Relaxed point defects in Ca5Ga6O14 (Cmc21)

Each is one defect in a periodic cell, named by the atoms that it adds and removes. Nearby atoms may have rearranged, and its site needn't be the most stable one. Unless it was free, the lattice is the bulk crystal's, which may come from another functional.

One interstitial Zn atom (Ca20Ga24O56Zn, charge +2), loosely relaxed in r2SCAN:
101
Lattice="0 -11.2692 0 11.4901 0 0 5.745 -5.6346 10.4729" pbc="T T T"
Ca 1.82 -4.549 0
Ca 5.846 -5.358 0.082
Ca 9.784 -7.608 0.403
Ca 1.613 -7.717 0.479
Ca 4.192 -2.106 0.516
Ca 7.433 -1.991 0.482
O 5.834 -11.437 1.126
O 11.353 -5.678 1.134
O 11.43 -9.001 1.272
O 8.3 -5.89 1.501
O 5.847 -3.404 1.452
O 2.817 -11.61 1.577
O 8.889 -11.517 1.63
O 3.296 -8.773 1.679
O 8.21 -8.731 1.694
O 2.965 -5.952 1.657
O 2.453 -3.119 1.665
O 9.083 -3.07 1.706
O 11.55 -1.181 1.817
O 5.717 -6.881 1.921
Ga 1.71 -1.599 2.449
Ga 4.036 -7.271 2.488
Ga 7.402 -7.259 2.471
Ga 9.912 -1.58 2.506
Ga 8.488 -4.489 2.677
Ga 2.92 -10.219 2.788
Ga 8.764 -10.097 2.822
Ga 2.817 -4.518 2.813
Ga 5.869 -11.293 2.93
Ga 11.353 -5.645 2.948
Ga 11.627 -9.064 3.052
Ga 5.692 -3.411 3.255
O 11.679 -7.32 3.712
O 4.415 -10.509 3.821
O 12.769 -4.763 3.836
O 5.889 -12.949 3.877
O 7.297 -10.523 3.858
O 13.014 -9.905 3.925
O 9.806 -5.053 3.9
O 10.154 -9.749 3.982
O 7.122 -4.411 3.963
O 4.144 -4.112 4.036
O 9.781 -12.981 4.317
O 13.469 -12.87 4.254
O 7.823 -7.446 4.28
O 3.769 -7.296 4.29
Zn 8.147 -5.762 5.042
Ca 4.071 -12.383 5.198
Ca 7.739 -12.373 5.211
Ca 13.273 -6.647 5.2
Ca 11.714 -11.541 5.258
Ca 10.287 -7.821 5.434
Ca 5.117 -5.829 5.438
Ca 13.33 -3.415 5.606
Ca 3.932 -9.197 5.67
Ca 10.084 -3.587 5.731
Ca 7.164 -9.224 5.762
O 5.693 -11.073 6.355
O 11.406 -5.792 6.361
O 11.675 -13.514 6.62
O 5.54 -7.818 6.587
O 13.861 -10.939 6.796
O 8.416 -5.268 6.848
O 14.684 -5.31 6.818
O 8.363 -13.788 6.919
O 14.842 -13.668 6.947
O 8.778 -10.955 6.873
O 11.316 -9.502 6.866
O 13.877 -8.065 6.907
O 5.76 -4.168 6.984
O 8.745 -8.189 7.056
Ga 7.394 -15.161 7.73
Ga 12.983 -9.497 7.694
Ga 15.612 -15.149 7.751
Ga 9.714 -9.628 7.815
Ga 14.223 -12.277 8.036
Ga 8.732 -12.379 8.075
Ga 8.47 -6.692 8.082
Ga 14.42 -6.711 8.058
Ga 5.771 -11.244 8.152
Ga 11.44 -5.711 8.162
Ga 11.546 -13.542 8.442
Ga 5.682 -7.853 8.41
O 11.398 -15.293 9.007
O 15.734 -11.865 9.017
O 5.873 -9.581 9.034
O 7.189 -12.062 9.054
O 7.002 -6.802 9.133
O 9.984 -6.434 9.085
O 12.943 -6.316 9.071
O 10.166 -12.561 9.176
O 13.024 -12.827 9.307
O 15.664 -7.216 9.295
O 7.634 -15.161 9.516
O 15.372 -15.233 9.528
O 13.24 -9.576 9.486
O 9.667 -9.616 9.611
Ca 15.439 -9.966 10.337
Ca 9.648 -15.81 10.434
Ca 13.268 -15.688 10.42
Ca 17.135 -16.598 10.471

One interstitial Zn atom (Ca20Ga24O56Zn), loosely relaxed in r2SCAN:
101
Lattice="0 -11.2692 0 11.4901 0 0 5.745 -5.6346 10.4729" pbc="T T T"
Ca 3.935 -10.209 0.003
Ca 7.531 -10.234 0.008
Ca 5.723 -5.339 0.008
Ca 1.767 -7.764 0.424
Ca 9.676 -7.797 0.387
Ca 4.13 -2.085 0.519
Ca 7.365 -2.1 0.509
O 5.742 -11.47 1.139
O 11.497 -5.14 1.3
O 11.467 -8.729 1.433
O 5.745 -3.434 1.399
O 8.761 -11.657 1.612
O 2.741 -11.633 1.619
O 3.026 -5.985 1.616
O 3.338 -8.811 1.716
O 8.141 -8.841 1.722
O 8.528 -6.026 1.653
O 2.494 -3.122 1.727
O 8.99 -3.139 1.719
O 5.758 -6.882 1.836
O 11.493 -11.988 2.01
Ga 4.102 -7.287 2.501
Ga 7.403 -7.307 2.511
Ga 1.574 -1.617 2.512
Ga 9.932 -1.644 2.511
Zn 11.378 -6.293 2.731
Ga 8.664 -10.261 2.822
Ga 2.832 -10.23 2.824
Ga 2.933 -4.569 2.831
Ga 8.556 -4.572 2.832
Ga 11.511 -3.8 2.803
Ga 5.745 -11.326 2.945
Ga 11.484 -9.172 3.225
Ga 5.744 -3.443 3.217
O 10.091 -4.889 3.827
O 12.89 -4.878 3.826
O 5.743 -12.974 3.861
O 4.321 -10.551 3.858
O 7.175 -10.565 3.859
O 10.024 -9.984 3.99
O 12.968 -9.936 3.993
O 4.303 -4.292 4.006
O 7.181 -4.307 4
O 11.455 -7.521 4.077
O 9.585 -12.972 4.328
O 13.387 -12.95 4.332
O 3.879 -7.335 4.306
O 7.6 -7.347 4.318
Ca 3.937 -12.416 5.228
Ca 7.549 -12.424 5.233
Ca 11.485 -11.635 5.214
Ca 13.28 -6.742 5.211
Ca 5.742 -5.972 5.232
Ca 9.665 -6.732 5.252
Ca 4.085 -9.211 5.709
Ca 7.393 -9.223 5.713
Ca 9.837 -3.568 5.744
Ca 13.144 -3.569 5.738
O 5.748 -11.169 6.371
O 11.477 -5.481 6.38
O 5.74 -7.903 6.6
O 11.491 -13.542 6.655
O 8.768 -10.963 6.877
O 14.213 -10.957 6.875
O 13.921 -8.147 6.936
O 8.446 -5.336 6.883
O 14.512 -5.333 6.866
O 8.179 -13.785 6.986
O 14.801 -13.78 6.976
O 11.486 -10.07 7.034
O 9.034 -8.151 6.953
O 5.741 -4.432 7.085
Ga 7.393 -15.296 7.744
Ga 15.573 -15.302 7.729
Ga 9.849 -9.649 7.718
Ga 13.123 -9.648 7.716
Ga 8.687 -12.365 8.079
Ga 14.298 -12.361 8.072
Ga 8.541 -6.759 8.081
Ga 14.413 -6.754 8.062
Ga 5.749 -11.279 8.169
Ga 11.478 -5.655 8.174
Ga 5.736 -7.888 8.413
Ga 11.496 -13.546 8.475
O 5.74 -9.622 9.049
O 11.485 -15.285 9.115
O 7.191 -12.006 9.122
O 15.799 -12.018 9.115
O 10.039 -6.413 9.092
O 12.916 -6.426 9.083
O 7.171 -7.067 9.247
O 15.785 -7.063 9.228
O 10.035 -12.712 9.261
O 12.964 -12.728 9.266
O 15.362 -15.29 9.544
O 9.674 -9.593 9.532
O 13.301 -9.61 9.53
O 7.587 -15.265 9.56
Ca 5.728 -16.575 10.439
Ca 7.588 -10.073 10.419
Ca 15.394 -10.092 10.418

One interstitial Zn atom (Ca20Ga24O56Zn, charge +1, atomic moments summing to 0.7 μB), loosely relaxed in r2SCAN:
101
Lattice="0 -11.2692 0 11.4901 0 0 5.745 -5.6346 10.4729" pbc="T T T"
Ca 7.475 -10.297 0.016
Ca 5.658 -5.303 0.014
Ca 9.461 -7.88 0.18
Ca 1.702 -7.732 0.465
Ca 4.148 -2.059 0.539
Ca 7.389 -2.144 0.474
O 5.724 -11.476 1.145
O 11.513 -5.096 1.349
O 5.761 -3.42 1.398
O 11.28 -8.427 1.497
O 8.74 -11.667 1.611
O 2.711 -11.583 1.606
O 3.095 -5.928 1.589
O 8.076 -8.866 1.707
O 3.351 -8.763 1.687
O 9.031 -3.167 1.725
O 8.764 -6.13 1.811
O 2.484 -3.111 1.754
O 11.483 -1.083 1.843
O 5.823 -6.813 1.859
Zn 10.826 -6.557 2.387
Ga 4.141 -7.249 2.471
Ga 1.642 -1.596 2.514
Ga 9.854 -1.641 2.523
Ga 7.431 -7.331 2.559
Ga 2.854 -10.173 2.804
Ga 8.654 -10.249 2.809
Ga 2.994 -4.555 2.843
Ga 8.589 -4.555 2.871
Ga 11.577 -4.068 2.936
Ga 5.763 -11.322 2.95
Ga 5.773 -3.429 3.216
Ga 11.452 -9.057 3.269
O 4.318 -10.552 3.846
O 5.785 -12.966 3.864
O 7.193 -10.568 3.874
O 10.078 -10.071 3.911
O 12.952 -9.871 3.928
O 10.094 -4.798 3.916
O 13.001 -4.811 3.911
O 11.35 -7.386 4.032
O 4.342 -4.255 4.027
O 7.182 -4.343 3.982
O 9.641 -13.008 4.337
O 13.353 -12.93 4.33
O 3.863 -7.315 4.267
O 7.617 -7.366 4.356
Ca 3.966 -12.424 5.216
Ca 13.217 -6.729 5.154
Ca 5.711 -5.965 5.222
Ca 7.579 -12.421 5.26
Ca 11.514 -11.613 5.251
Ca 9.645 -6.66 5.299
Ca 4.043 -9.182 5.67
Ca 7.369 -9.227 5.735
Ca 13.178 -3.554 5.801
Ca 9.887 -3.544 5.85
O 5.76 -11.213 6.366
O 11.487 -5.439 6.399
O 5.697 -7.908 6.568
O 11.55 -13.494 6.703
O 14.175 -10.954 6.835
O 14.532 -5.348 6.84
O 8.779 -10.953 6.891
O 13.882 -8.14 6.901
O 8.48 -5.288 6.938
O 8.202 -13.764 7.036
O 14.86 -13.77 6.985
O 11.474 -10.032 7.033
O 9.011 -8.133 6.957
O 5.764 -4.453 7.091
Ga 15.59 -15.327 7.709
Ga 9.84 -9.618 7.724
Ga 13.115 -9.633 7.713
Ga 7.389 -15.27 7.785
Ga 14.329 -12.326 8.041
Ga 14.397 -6.761 8.033
Ga 8.737 -12.343 8.114
Ga 8.528 -6.747 8.09
Ga 5.805 -11.302 8.163
Ga 11.458 -5.663 8.184
Ga 5.721 -7.917 8.373
Ga 11.56 -13.542 8.521
O 5.825 -9.635 9.019
O 11.462 -15.29 9.126
O 15.823 -11.978 9.106
O 12.898 -6.457 9.068
O 10.022 -6.414 9.111
O 7.234 -12.003 9.152
O 15.728 -7.196 9.224
O 7.118 -7.033 9.208
O 13.095 -12.833 9.311
O 10.115 -12.658 9.273
O 15.348 -15.432 9.52
O 13.322 -9.668 9.529
O 9.672 -9.549 9.539
O 7.516 -15.248 9.613
Ca 5.695 -16.729 10.361
Ca 7.614 -10.064 10.439
Ca 15.479 -10.016 10.368
Ca 9.64 -15.824 10.455

One interstitial Mg atom (Ca20Ga24MgO56, charge +2), loosely relaxed in r2SCAN:
101
Lattice="0 -11.2692 0 11.4901 0 0 5.745 -5.6346 10.4729" pbc="T T T"
Ca 1.817 -4.548 0.006
Ca 5.86 -5.369 0.097
Ca 9.765 -7.604 0.406
Ca 1.601 -7.719 0.481
Ca 4.194 -2.109 0.521
Ca 7.43 -1.988 0.48
O 5.835 -11.437 1.128
O 11.336 -5.671 1.148
O 11.416 -9 1.271
O 8.278 -5.895 1.503
O 5.852 -3.408 1.458
O 2.819 -11.611 1.582
O 8.893 -11.519 1.627
O 3.284 -8.775 1.679
O 8.203 -8.735 1.698
O 2.951 -5.958 1.662
O 2.452 -3.122 1.671
O 9.08 -3.065 1.702
O 11.55 -1.188 1.815
O 5.71 -6.897 1.931
Ga 1.711 -1.599 2.449
Ga 4.026 -7.275 2.491
Ga 7.396 -7.273 2.501
Ga 9.912 -1.578 2.509
Ga 8.471 -4.481 2.658
Ga 2.92 -10.219 2.792
Ga 8.764 -10.1 2.821
Ga 2.802 -4.525 2.817
Ga 5.871 -11.296 2.932
Ga 11.627 -9.063 3.048
Ga 11.332 -5.642 2.963
Ga 5.691 -3.42 3.262
O 11.658 -7.322 3.72
O 4.421 -10.499 3.821
O 12.752 -4.756 3.845
O 5.883 -12.954 3.878
O 7.303 -10.537 3.86
O 13.014 -9.897 3.929
O 9.781 -5.049 3.905
O 10.163 -9.771 3.98
O 7.114 -4.424 3.968
O 4.133 -4.116 4.037
O 9.786 -12.983 4.32
O 13.476 -12.859 4.253
O 7.816 -7.439 4.3
O 3.748 -7.293 4.292
Mg 8.194 -5.716 4.989
Ca 4.079 -12.37 5.202
Ca 7.734 -12.379 5.22
Ca 13.254 -6.642 5.202
Ca 11.717 -11.542 5.256
Ca 5.093 -5.832 5.442
Ca 10.31 -7.89 5.458
Ca 13.362 -3.404 5.597
Ca 3.918 -9.189 5.667
Ca 10.117 -3.562 5.741
Ca 7.159 -9.213 5.751
O 5.706 -11.083 6.354
O 11.381 -5.814 6.36
O 11.706 -13.511 6.619
O 5.526 -7.818 6.586
O 13.873 -10.939 6.801
O 8.402 -5.283 6.837
O 14.678 -5.308 6.818
O 8.376 -13.799 6.925
O 14.863 -13.664 6.946
O 8.78 -10.963 6.878
O 11.312 -9.533 6.886
O 13.858 -8.064 6.907
O 5.765 -4.181 6.987
O 8.746 -8.201 7.064
Ga 7.409 -15.183 7.73
Ga 12.985 -9.505 7.703
Ga 15.62 -15.151 7.755
Ga 9.703 -9.642 7.838
Ga 14.235 -12.281 8.037
Ga 8.738 -12.388 8.08
Ga 8.468 -6.689 8.075
Ga 14.413 -6.712 8.057
Ga 5.781 -11.247 8.152
Ga 11.431 -5.716 8.16
Ga 11.558 -13.542 8.441
Ga 5.682 -7.853 8.408
O 11.386 -15.294 8.998
O 15.743 -11.864 9.02
O 5.879 -9.582 9.03
O 7.198 -12.061 9.059
O 7.001 -6.804 9.132
O 9.98 -6.44 9.09
O 12.938 -6.313 9.069
O 10.185 -12.55 9.168
O 13.042 -12.844 9.309
O 15.656 -7.228 9.291
O 7.625 -15.159 9.521
O 15.368 -15.238 9.529
O 13.244 -9.581 9.494
O 9.665 -9.624 9.631
Ca 15.45 -9.958 10.331
Ca 9.639 -15.814 10.433
Ca 13.261 -15.683 10.417
Ca 17.131 -16.598 10.47

One interstitial Mg atom (Ca20Ga24MgO56), loosely relaxed in r2SCAN:
101
Lattice="0 -11.2692 0 11.4901 0 0 5.745 -5.6346 10.4729" pbc="T T T"
Ca 3.934 -10.233 0.014
Ca 7.543 -10.233 0.014
Ca 5.74 -5.35 0.005
Ca 1.809 -7.757 0.394
Ca 9.662 -7.759 0.388
Ca 4.131 -2.11 0.518
Ca 7.355 -2.111 0.515
O 5.742 -11.482 1.136
O 11.487 -5.053 1.296
O 5.743 -3.454 1.398
O 2.732 -11.658 1.604
O 8.755 -11.659 1.603
O 3 -6.018 1.615
O 8.49 -6.023 1.621
O 3.335 -8.834 1.713
O 8.145 -8.839 1.715
O 11.481 -8.135 1.692
O 2.495 -3.137 1.723
O 8.986 -3.138 1.723
O 5.742 -6.894 1.839
O 11.488 -12.013 1.929
Ga 4.088 -7.307 2.503
Ga 7.395 -7.31 2.505
Ga 1.554 -1.638 2.501
Ga 9.932 -1.641 2.503
Ga 2.816 -10.257 2.81
Ga 8.67 -10.261 2.812
Mg 11.474 -6.311 2.769
Ga 2.915 -4.591 2.817
Ga 8.564 -4.59 2.818
Ga 11.487 -3.803 2.772
Ga 5.743 -11.342 2.941
Ga 5.742 -3.464 3.214
Ga 11.485 -9.012 3.362
O 4.308 -10.574 3.845
O 7.179 -10.578 3.847
O 10.108 -4.947 3.783
O 12.863 -4.948 3.782
O 5.741 -12.993 3.851
O 10.036 -9.963 3.959
O 12.941 -9.955 3.958
O 4.29 -4.312 3.994
O 7.189 -4.316 3.995
O 9.587 -12.949 4.322
O 13.387 -12.947 4.32
O 11.481 -7.456 4.312
O 3.873 -7.345 4.307
O 7.604 -7.348 4.309
Ca 3.938 -12.437 5.222
Ca 7.546 -12.44 5.224
Ca 11.488 -11.626 5.204
Ca 5.738 -5.981 5.217
Ca 9.652 -6.7 5.285
Ca 13.312 -6.7 5.283
Ca 4.069 -9.226 5.686
Ca 7.407 -9.229 5.688
Ca 9.851 -3.569 5.718
Ca 13.129 -3.569 5.715
O 5.742 -11.211 6.351
O 11.486 -5.388 6.41
O 5.737 -7.921 6.554
O 11.491 -13.531 6.652
O 8.771 -10.965 6.861
O 14.199 -10.966 6.86
O 8.453 -5.331 6.904
O 14.524 -5.332 6.901
O 8.189 -13.795 6.985
O 14.791 -13.794 6.982
O 11.485 -10.077 7.034
O 9.026 -8.16 6.954
O 13.94 -8.159 6.953
O 5.743 -4.45 7.098
Ga 9.849 -9.654 7.717
Ga 13.121 -9.655 7.717
Ga 7.394 -15.295 7.754
Ga 15.582 -15.295 7.752
Ga 8.692 -12.362 8.064
Ga 14.287 -12.361 8.063
Ga 5.744 -11.31 8.148
Ga 8.552 -6.768 8.081
Ga 14.42 -6.768 8.08
Ga 11.483 -5.63 8.192
Ga 5.739 -7.932 8.357
Ga 11.489 -13.551 8.472
O 5.746 -9.647 8.999
O 7.189 -12.021 9.102
O 15.788 -12.018 9.102
O 10.048 -6.424 9.093
O 12.923 -6.421 9.09
O 11.483 -15.275 9.151
O 7.161 -7.104 9.215
O 15.803 -7.114 9.219
O 10.026 -12.719 9.258
O 12.961 -12.736 9.262
O 9.671 -9.605 9.53
O 13.301 -9.61 9.529
O 7.549 -15.296 9.582
O 15.422 -15.301 9.58
Ca 5.738 -16.737 10.318
Ca 7.555 -10.077 10.414
Ca 15.422 -10.073 10.413

One interstitial Mg atom (Ca20Ga24MgO56, charge +1, atomic moments summing to 0.7 μB), loosely relaxed in r2SCAN:
101
Lattice="0 -11.2692 0 11.4901 0 0 5.745 -5.6346 10.4729" pbc="T T T"
Ca 1.837 -7.772 0.364
Ca 9.639 -7.775 0.358
Ca 4.134 -2.11 0.507
Ca 7.353 -2.11 0.504
O 5.742 -11.484 1.137
O 11.487 -4.952 1.339
O 5.744 -3.443 1.398
O 2.742 -11.609 1.591
O 8.741 -11.61 1.59
O 2.948 -6.006 1.642
O 8.542 -6.011 1.646
O 3.385 -8.804 1.693
O 8.096 -8.806 1.694
O 11.482 -8.116 1.654
O 2.466 -3.123 1.744
O 9.018 -3.124 1.743
O 11.485 -1.105 1.813
O 5.742 -6.796 1.874
Ga 4.089 -7.265 2.505
Ga 7.392 -7.266 2.507
Ga 1.656 -1.579 2.501
Ga 9.825 -1.58 2.503
Mg 11.472 -6.34 2.713
Ga 2.86 -10.195 2.797
Ga 8.625 -10.196 2.797
Ga 2.917 -4.572 2.833
Ga 8.565 -4.572 2.831
Ga 5.744 -11.348 2.943
Ga 11.488 -3.865 2.87
Ga 5.743 -3.463 3.214
Ga 11.485 -9.009 3.324
O 10.115 -4.902 3.813
O 12.858 -4.902 3.813
O 5.742 -12.994 3.857
O 4.306 -10.583 3.855
O 7.179 -10.584 3.857
O 10.071 -10.034 3.867
O 12.905 -10.026 3.869
O 4.293 -4.308 4
O 7.192 -4.31 4.001
O 9.641 -13.01 4.317
O 13.332 -13.006 4.316
O 11.481 -7.457 4.278
O 3.852 -7.359 4.305
O 7.626 -7.36 4.307
Ca 7.551 -12.45 5.231
Ca 3.932 -12.449 5.229
Ca 11.487 -11.628 5.239
Ca 5.739 -5.983 5.219
Ca 9.658 -6.696 5.286
Ca 13.307 -6.697 5.283
Ca 4.083 -9.23 5.701
Ca 7.395 -9.232 5.703
Ca 9.85 -3.585 5.789
Ca 13.128 -3.585 5.787
O 5.742 -11.235 6.35
O 11.486 -5.392 6.408
O 5.738 -7.917 6.552
O 11.489 -13.52 6.679
O 8.787 -10.973 6.85
O 14.183 -10.973 6.848
O 9.028 -8.16 6.944
O 13.939 -8.159 6.943
O 8.457 -5.331 6.907
O 14.518 -5.331 6.903
O 8.178 -13.792 7.001
O 14.798 -13.792 6.999
O 11.485 -10.063 7.035
O 5.743 -4.465 7.098
Ga 9.847 -9.65 7.717
Ga 13.123 -9.649 7.716
Ga 7.387 -15.302 7.759
Ga 15.588 -15.303 7.757
Ga 8.693 -12.354 8.071
Ga 14.283 -12.354 8.069
Ga 5.744 -11.319 8.148
Ga 8.552 -6.773 8.078
Ga 14.421 -6.772 8.076
Ga 11.486 -5.642 8.19
Ga 5.739 -7.938 8.355
Ga 11.489 -13.541 8.5
O 5.743 -9.653 8.99
O 11.485 -15.279 9.138
O 7.193 -12.004 9.113
O 15.783 -12.003 9.111
O 10.05 -6.431 9.089
O 12.923 -6.429 9.087
O 7.169 -7.125 9.216
O 15.799 -7.128 9.217
O 10.014 -12.727 9.281
O 12.968 -12.734 9.283
O 9.667 -9.601 9.53
O 13.306 -9.605 9.53
O 7.542 -15.321 9.587
O 15.429 -15.324 9.583
Ca 5.739 -16.781 10.314
Ca 7.551 -10.046 10.404
Ca 15.424 -10.045 10.402
Ca 9.69 -15.863 10.466
Ca 13.28 -15.864 10.467
Ca 11.485 -10.964 10.467

One interstitial P atom (Ca20Ga24O56P, charge -3), loosely relaxed in r2SCAN:
101
Lattice="0 -11.2692 0 11.4901 0 0 5.745 -5.6346 10.4729" pbc="T T T"
Ca 0.075 -11.013 0.032
Ca 1.802 -7.647 0.396
Ca 9.998 -7.789 0.468
Ca 7.396 -2.064 0.503
Ca 4.07 -2.02 0.522
O 5.741 -11.387 1.135
O 11.639 -5.842 1.141
O 11.681 -9.067 1.394
O 5.709 -3.331 1.403
O 3.208 -5.916 1.57
O 8.797 -11.686 1.65
O 2.663 -11.574 1.678
O 3.423 -8.745 1.684
O 9.065 -3.225 1.694
O 8.365 -8.848 1.812
O 8.715 -6.05 1.798
O 2.464 -3.143 1.799
O 11.503 -1.344 1.821
O 5.864 -6.759 2.078
Ga 7.547 -7.324 2.547
Ga 4.173 -7.25 2.543
Ga 9.862 -1.733 2.506
Ga 1.644 -1.642 2.571
Ga 2.879 -10.118 2.81
Ga 5.785 -11.297 2.935
Ga 8.779 -10.288 2.867
Ga 11.509 -5.719 2.946
Ga 2.961 -4.6 2.862
Ga 8.65 -4.579 2.905
Ga 11.576 -9.102 3.208
Ga 5.766 -3.421 3.215
O 4.351 -10.537 3.841
O 11.397 -7.37 3.816
O 5.739 -12.945 3.866
O 7.249 -10.584 3.853
O 13.003 -5.066 3.888
O 10.142 -4.906 3.929
O 10.226 -10.109 3.962
O 4.342 -4.276 4.011
O 7.229 -4.241 4.001
O 13.111 -9.691 4.061
O 9.618 -13.082 4.31
O 3.882 -7.358 4.337
O 13.287 -12.983 4.377
O 7.697 -7.396 4.373
Ca 3.875 -12.389 5.22
Ca 7.585 -12.448 5.207
Ca 5.776 -6.008 5.205
Ca 13.149 -7.066 5.346
Ca 9.8 -6.936 5.394
Ca 11.409 -11.665 5.52
Ca 7.354 -9.256 5.746
Ca 4.113 -9.242 5.752
Ca 9.827 -3.676 5.804
Ca 13.11 -3.704 5.792
O 5.787 -11.083 6.342
O 11.502 -5.526 6.362
O 5.753 -7.888 6.647
O 11.429 -13.656 6.66
O 8.939 -10.983 6.733
O 14.122 -10.96 6.831
O 11.495 -8.547 6.847
O 8.143 -13.773 6.942
O 14.844 -13.809 6.889
O 8.451 -5.366 6.919
O 14.513 -5.338 6.916
O 8.819 -8.227 7.031
O 5.756 -4.42 6.992
O 14.157 -8.226 7.059
Ga 7.38 -15.289 7.721
Ga 15.612 -15.296 7.729
Ga 10.065 -9.561 7.673
Ga 12.896 -9.608 7.698
O 11.428 -10.92 7.848
Ga 14.317 -12.39 8.042
Ga 8.768 -12.326 8
Ga 5.804 -11.23 8.148
Ga 8.501 -6.799 8.125
Ga 14.465 -6.768 8.111
Ga 11.498 -5.777 8.161
Ga 11.465 -13.521 8.498
Ga 5.712 -7.89 8.466
O 11.47 -15.374 8.99
O 15.944 -12.116 8.988
O 7.304 -11.863 9.038
O 5.622 -9.617 9.115
O 10.01 -6.412 9.11
O 12.972 -6.389 9.123
O 9.807 -13.058 9.308
O 7.172 -7.118 9.334
O 15.845 -6.964 9.283
O 7.555 -15.27 9.53
O 9.552 -9.477 9.502
O 13.277 -9.438 9.524
O 15.549 -15.308 9.553
P 13.111 -12.853 9.837
Ca 9.709 -15.68 10.337
Ca 13.356 -15.708 10.398
Ca 11.259 -10.811 10.396
Ca 15.192 -10.307 10.367
Ca 7.504 -10.014 10.442

One interstitial P atom (Ca20Ga24O56P, charge -1), loosely relaxed in r2SCAN:
101
Lattice="0 -11.2692 0 11.4901 0 0 5.745 -5.6346 10.4729" pbc="T T T"
Ca 7.576 -10.128 0.024
Ca 5.701 -5.33 0.069
Ca 1.721 -7.667 0.465
Ca 9.879 -7.668 0.501
Ca 4.045 -2.047 0.498
Ca 7.336 -2.016 0.544
O 5.685 -11.43 1.12
O 11.585 -5.793 1.08
O 11.584 -8.962 1.33
O 5.63 -3.365 1.377
O 8.115 -8.624 1.542
O 2.68 -11.54 1.609
O 3.183 -5.897 1.556
O 9.192 -2.925 1.589
O 8.605 -11.427 1.69
O 3.392 -8.734 1.691
O 8.614 -5.831 1.705
O 2.341 -3.116 1.686
O 11.473 -1.092 1.773
O 5.845 -6.779 1.983
Ga 9.808 -12.585 2.509
Ga 4.165 -7.238 2.507
Ga 1.591 -1.579 2.461
Ga 7.542 -7.118 2.645
Ga 2.836 -10.122 2.809
Ga 2.885 -4.529 2.772
Ga 8.802 -4.272 2.769
Ga 5.768 -11.288 2.922
Ga 8.581 -9.834 2.932
Ga 11.518 -5.725 2.885
Ga 11.492 -9.096 3.144
Ga 5.645 -3.427 3.201
O 10.226 -10.284 3.709
O 5.761 -12.937 3.818
O 4.289 -10.574 3.837
O 11.336 -7.364 3.807
O 12.999 -5.097 3.83
O 10.255 -4.784 3.819
O 7.143 -10.551 3.897
O 13.025 -9.703 4.02
O 8.328 -8.173 4.013
O 4.085 -4.047 4.054
O 9.65 -12.988 4.294
O 13.297 -12.95 4.27
O 3.793 -7.366 4.294
O 7.237 -5.944 4.431
P 7.322 -4.287 4.436
Ca 3.922 -12.482 5.151
Ca 7.595 -12.406 5.2
Ca 11.536 -11.59 5.236
Ca 13.147 -6.999 5.175
Ca 9.546 -6.663 5.168
Ca 5.125 -5.9 5.487
Ca 4.074 -9.289 5.714
Ca 13.178 -3.663 5.65
Ca 9.925 -3.518 5.725
Ca 7.364 -9.254 5.782
O 5.712 -11.159 6.367
O 11.592 -5.536 6.369
O 11.588 -13.522 6.624
O 5.694 -7.902 6.592
O 14.144 -10.97 6.833
O 8.803 -10.907 6.847
O 14.662 -5.351 6.837
O 14.781 -13.795 6.943
O 9.023 -8.091 6.933
O 8.264 -13.711 6.985
O 11.493 -9.933 6.997
O 13.976 -8.161 6.977
O 8.64 -5.228 6.988
O 5.781 -4.42 7.235
Ga 7.478 -15.221 7.739
Ga 9.853 -9.575 7.709
Ga 15.595 -15.239 7.8
Ga 13.13 -9.644 7.754
Ga 14.28 -12.374 8.04
Ga 8.722 -12.3 8.072
Ga 8.605 -6.705 8.088
Ga 14.447 -6.739 8.071
Ga 5.732 -11.274 8.167
Ga 11.52 -5.63 8.171
Ga 11.514 -13.505 8.442
Ga 5.764 -7.856 8.419
O 5.733 -9.601 9.048
O 11.496 -15.243 9.077
O 7.203 -11.983 9.066
O 15.768 -11.998 9.069
O 10.113 -6.42 9.108
O 12.977 -6.359 9.09
O 10.081 -12.635 9.237
O 12.925 -12.616 9.227
O 7.225 -7.053 9.224
O 15.844 -6.978 9.209
O 9.628 -9.568 9.514
O 7.661 -15.183 9.556
O 15.38 -15.183 9.583
O 13.309 -9.562 9.561
Ca 5.801 -16.524 10.424
Ca 7.549 -10.104 10.407
Ca 15.402 -10.101 10.433
Ca 9.706 -15.782 10.452
